Relaxed surfaces of CsAu5Ga8 (Cmmm)

Miller indices refer to the conventional cell with roughly a = 8.7 Å, b = 62.4 Å, c = 4.4 Å. A slab's termination, or an adsorbate's site, needn't be the most stable one. Unless it was free, the lattice is the bulk crystal's, which may come from another functional.

A (010) slab (20 Au, 4 Cs and 32 Ga atoms), relaxed in r2SCAN+rVV10:
56
Lattice="4.4004 0 0 0 8.7637 0 0 0 45.692" pbc="T T F"
Au 2.2 0 8.362
Cs 0 2.387 9.302
Cs 0 6.376 9.302
Au 2.2 0 11.126
Au 2.2 4.382 11.489
Ga 0 0 12.477
Ga 2.2 2.087 12.58
Ga 2.2 6.677 12.58
Ga 0 4.382 12.657
Au 0 2.147 14.045
Au 0 6.617 14.045
Ga 0 0 15.529
Ga 2.2 2.182 15.498
Ga 0 4.382 15.498
Ga 2.2 6.582 15.498
Au 2.2 0 17.003
Au 2.2 4.382 16.963
Ga 0 4.382 18.432
Ga 0 0 18.457
Ga 2.2 2.204 18.455
Ga 2.2 6.56 18.455
Au 0 2.196 19.916
Au 0 6.568 19.916
Ga 0 0 21.377
Ga 2.2 2.192 21.366
Ga 0 4.382 21.374
Ga 2.2 6.572 21.366
Au 2.2 0 22.846
Au 2.2 4.382 22.846
Ga 0 0 24.315
Ga 2.2 2.192 24.326
Ga 0 4.382 24.318
Ga 2.2 6.572 24.326
Au 0 2.196 25.776
Au 0 6.568 25.776
Ga 0 0 27.235
Ga 2.2 2.204 27.236
Ga 2.2 6.56 27.236
Ga 0 4.382 27.26
Au 2.2 0 28.689
Au 2.2 4.382 28.729
Ga 0 0 30.163
Ga 2.2 2.182 30.194
Ga 0 4.382 30.194
Ga 2.2 6.582 30.194
Au 0 2.147 31.647
Au 0 6.617 31.647
Ga 0 4.382 33.035
Ga 2.2 2.087 33.112
Ga 2.2 6.677 33.112
Ga 0 0 33.215
Au 2.2 4.382 34.203
Au 2.2 0 34.566
Cs 0 2.387 36.39
Cs 0 6.376 36.39
Au 2.2 0 37.33
